Relaxed structures: Pm-3m Ca3SnO(110) on Fm-3m PbTe(100)

2 cells of Ca3SnO(110) on 3 of PbTe(100), with [001] along [011]; the film is strained by +1.5% and −4.3% in the plane and +1.1% along its normal. The learned potential PET-MAD placed the film on the substrate, for up to three pairs of terminations. DFT then relaxed up to 6 Å on each side of the interface, with the rest of the substrate held and the rest of the film rigid, and the same atoms of each slab alone.

The interface (42 Ca, 14 O, 21 Pb, 14 Sn and 21 Te atoms), relaxed in r2SCAN+rVV10:
112
Lattice="4.6017 0 0 0 13.8051 0 0 0 60.48" pbc="T T F"
Te 2.296 2.303 7.508
Te 2.296 6.905 7.508
Te 2.296 11.506 7.508
Pb 4.596 0.011 7.658
Pb 4.596 4.613 7.658
Pb 4.596 9.214 7.658
Pb 2.304 2.302 10.63
Pb 2.304 6.903 10.63
Pb 2.304 11.505 10.63
Te 0 4.597 10.73
Te 0 9.199 10.73
Te 0 13.801 10.73
Pb 0 0 14.023
Te 2.301 2.301 14.023
Pb 0 4.602 14.023
Te 2.301 6.902 14.023
Pb 0 9.203 14.023
Te 2.301 11.504 14.023
Te 0 0 17.277
Pb 2.301 2.301 17.277
Te 0 4.602 17.277
Pb 2.301 6.902 17.277
Te 0 9.203 17.277
Pb 2.301 11.504 17.277
Pb 0 0 20.531
Te 2.301 2.301 20.531
Pb 0 4.602 20.531
Te 2.301 6.902 20.531
Pb 0 9.203 20.531
Te 2.301 11.504 20.531
Pb 2.299 2.159 23.672
Te 4.599 4.555 23.788
Pb 2.299 6.864 23.803
Te 4.599 9.171 23.792
Pb 2.299 11.582 23.847
Te 4.6 13.765 23.752
Te 2.295 2.074 26.849
Pb 4.596 9.435 26.827
Pb 4.596 4.566 26.879
Te 2.297 6.656 27.175
Te 2.295 11.499 27.151
Pb 4.596 0.692 28.333
Ca 2.293 9.041 29.245
Ca 2.293 3.716 29.447
Ca 4.593 12.148 30.635
Ca 4.593 5.77 30.803
Sn 4.594 2.176 30.954
O 2.292 5.382 31.04
O 2.292 12.314 31.133
Sn 4.593 8.937 31.173
Ca 2.292 0.276 32.433
Ca 2.292 3.842 32.737
Ca 2.292 7.2 32.66
Ca 2.292 10.719 32.664
Ca 4.593 1.984 34.37
O 2.292 2.066 34.389
Sn 4.593 5.498 34.398
O 2.292 8.927 34.444
Ca 4.593 8.953 34.413
Sn 4.593 12.429 34.401
Ca 2.292 0.319 36.084
Ca 2.292 3.77 36.084
Ca 2.292 7.221 36.084
Ca 2.292 10.672 36.084
Sn 4.593 2.044 37.804
O 2.292 5.495 37.804
Ca 4.593 5.495 37.804
Sn 4.593 8.947 37.804
O 2.292 12.398 37.804
Ca 4.593 12.398 37.804
Ca 2.292 0.319 39.524
Ca 2.292 3.77 39.524
Ca 2.292 7.221 39.524
Ca 2.292 10.672 39.524
O 2.292 2.044 41.243
Ca 4.593 2.044 41.243
Sn 4.593 5.495 41.243
O 2.292 8.947 41.243
Ca 4.593 8.947 41.243
Sn 4.593 12.398 41.243
Ca 2.292 0.319 42.963
Ca 2.292 3.77 42.963
Ca 2.292 7.221 42.963
Ca 2.292 10.672 42.963
Sn 4.593 2.044 44.683
O 2.292 5.495 44.683
Ca 4.593 5.495 44.683
Sn 4.593 8.947 44.683
O 2.292 12.398 44.683
Ca 4.593 12.398 44.683
Ca 2.292 0.319 46.402
Ca 2.292 3.77 46.402
Ca 2.292 7.221 46.402
Ca 2.292 10.672 46.402
O 2.291 2.046 48.065
Ca 4.592 2.003 48.106
Sn 4.591 5.536 48.103
O 2.291 8.948 48.065
Ca 4.592 8.906 48.106
Sn 4.591 12.439 48.103
Ca 2.292 3.827 49.718
Ca 2.292 10.73 49.718
Ca 2.294 0.352 49.98
Ca 2.294 7.254 49.98
Sn 4.593 2.045 51.459
Sn 4.593 8.947 51.459
O 2.288 5.236 51.576
O 2.288 12.139 51.576
Ca 4.591 5.598 51.668
Ca 4.591 12.5 51.668
Ca 2.29 3.371 52.931
Ca 2.29 10.273 52.931

The strained slab of Pm-3m Ca3SnO(110) alone (42 Ca, 14 O and 14 Sn atoms), relaxed in r2SCAN+rVV10:
70
Lattice="4.6017 0 0 0 13.8051 0 0 0 38.4" pbc="T T F"
Ca 2.291 3.307 7.541
Ca 2.291 10.211 7.541
Ca 4.592 5.563 8.794
Ca 4.592 12.465 8.796
O 2.291 5.179 8.875
O 2.291 12.08 8.875
Sn 4.592 2.003 9.002
Sn 4.592 8.905 9.002
Ca 2.291 0.301 10.495
Ca 2.291 7.202 10.492
Ca 2.292 3.788 10.717
Ca 2.292 10.69 10.718
Ca 4.593 1.981 12.346
Sn 4.593 5.5 12.318
Ca 4.593 8.883 12.345
Sn 4.593 12.404 12.318
O 2.292 2.009 12.364
O 2.292 8.913 12.365
Ca 2.293 0.288 14.04
Ca 2.293 3.739 14.04
Ca 2.293 7.19 14.04
Ca 2.293 10.641 14.04
Sn 4.594 2.013 15.76
O 2.293 5.465 15.76
Ca 4.594 5.465 15.76
Sn 4.594 8.916 15.76
O 2.293 12.367 15.76
Ca 4.594 12.367 15.76
Ca 2.293 0.288 17.479
Ca 2.293 3.739 17.479
Ca 2.293 7.19 17.479
Ca 2.293 10.641 17.479
O 2.293 2.013 19.199
Ca 4.594 2.013 19.199
Sn 4.594 5.465 19.199
O 2.293 8.916 19.199
Ca 4.594 8.916 19.199
Sn 4.594 12.367 19.199
Ca 2.293 0.288 20.919
Ca 2.293 3.739 20.919
Ca 2.293 7.19 20.919
Ca 2.293 10.641 20.919
Sn 4.594 2.013 22.638
O 2.293 5.465 22.638
Ca 4.594 5.465 22.638
Sn 4.594 8.916 22.638
O 2.293 12.367 22.638
Ca 4.594 12.367 22.638
Ca 2.293 0.288 24.358
Ca 2.293 3.739 24.358
Ca 2.293 7.19 24.358
Ca 2.293 10.641 24.358
O 2.291 2.015 26.021
O 2.291 8.917 26.021
Ca 4.593 1.972 26.062
Sn 4.592 5.505 26.059
Ca 4.593 8.875 26.062
Sn 4.592 12.408 26.059
Ca 2.292 3.796 27.673
Ca 2.292 10.699 27.673
Ca 2.294 0.321 27.935
Ca 2.294 7.223 27.935
Sn 4.593 2.014 29.415
Sn 4.593 8.916 29.415
O 2.288 5.205 29.532
O 2.288 12.108 29.532
Ca 4.591 5.567 29.623
Ca 4.591 12.469 29.623
Ca 2.29 3.34 30.887
Ca 2.29 10.242 30.887
